Relaxed point defects in Mn3Se3O10 (C2/m)

Each is one defect in a periodic cell, named by the atoms that it adds and removes. Nearby atoms may have rearranged, and its site needn't be the most stable one. Unless it was free, the lattice is the bulk crystal's, which may come from another functional.

One O vacancy (Mn18O59Se18, net moment 20.6 μB), relaxed in r2SCAN:
95
Lattice="-4.7428 0 8.4714 -3.0962 10.0148 -8.4863 -3.0962 -10.0148 -8.4863" pbc="T T T"
O -6.516 0.112 -15.625
Se -6.953 0.154 -13.915
O -6.39 -1.395 -13.397
Mn -4.642 -1.728 -12.69
O -4.816 -0.065 -11.566
O -5.475 -3.361 -11.303
O -5.466 3.342 -11.327
O -7.559 1.99 -10.367
O -7.581 -2.015 -10.327
Se -4.034 -0.028 -9.985
Se -4.048 -6.709 -9.93
Se -4.038 6.708 -9.936
O -4.846 1.291 -9.296
O -4.849 -5.416 -9.152
Mn -4.529 -3.37 -9.216
O -4.849 -1.312 -9.234
Mn -4.512 3.364 -9.246
O -4.846 5.415 -9.164
O -7.813 -0.001 -8.665
Mn -7.016 -5.01 -8.472
Mn -7.024 -1.681 -8.513
Mn -6.999 1.669 -8.542
Mn -7.004 5.012 -8.5
O -6.222 -3.342 -8.359
O -6.213 3.337 -8.4
O -9.153 2.045 -7.881
O -9.196 -2.001 -7.812
Mn -9.47 0.036 -7.792
O -3.526 -3.329 -7.294
O -3.538 3.317 -7.309
O -6.457 -1.339 -6.698
O -6.431 1.344 -6.723
O -6.47 5.32 -6.675
O -6.471 -5.322 -6.65
Se -6.823 -6.668 -5.68
Se -4.241 -3.329 -5.669
O -8.546 0.035 -5.731
Se -6.787 0.014 -5.736
Se -4.236 3.345 -5.68
Se -6.817 6.665 -5.697
O -9.185 -3.26 -5.496
O -9.398 3.228 -5.546
O -3.426 4.691 -5.064
O -3.453 -4.672 -5.028
O -3.432 -1.995 -5.022
O -3.434 2.012 -5.023
Mn -1.563 -5.003 -4.273
Mn -9.341 1.635 -4.278
Mn -1.56 4.976 -4.254
Mn -1.578 -1.666 -4.237
Mn -1.581 1.651 -4.233
O -7.51 -4.686 -3.494
O -7.602 -2.001 -3.483
O -7.519 1.974 -3.457
O -7.516 4.644 -3.539
O -1.748 -3.315 -2.952
Se -6.733 -3.343 -2.86
Se -6.698 3.336 -2.865
O -1.756 3.309 -2.946
Se -4.12 -6.656 -2.824
Se -4.15 0.009 -2.78
O -2.398 0.004 -2.815
Se -4.14 6.647 -2.802
O -4.484 -5.329 -1.842
O -4.484 -1.338 -1.806
O -4.48 1.348 -1.794
O -4.479 5.317 -1.812
O -7.388 -3.357 -1.237
O -7.37 3.381 -1.234
O -1.726 -1.987 -0.663
Mn -1.45 0.001 -0.702
O -1.738 1.988 -0.661
O -4.721 -3.341 -0.131
O -4.722 3.341 -0.107
Mn -3.924 -1.668 0.012
Mn -3.925 1.666 0.026
O -3.118 -0.001 0.154
O -6.082 -5.37 0.715
Mn -6.4 -3.331 0.726
O -6.101 -1.307 0.671
O -6.095 1.303 0.68
Mn -6.411 3.342 0.719
O -6.096 5.404 0.74
Se -6.931 -6.701 1.347
Se -6.907 -0.001 1.434
Se -6.898 6.723 1.458
O -3.377 -2.006 1.823
O -3.352 2.007 1.838
O -5.48 -3.354 2.801
O -5.482 3.34 2.802
O -6.123 -0.008 2.953
O -4.468 -1.344 5.035
O -4.455 1.332 5.024
Se -3.65 -0.008 5.655
O -4.332 0.003 7.301
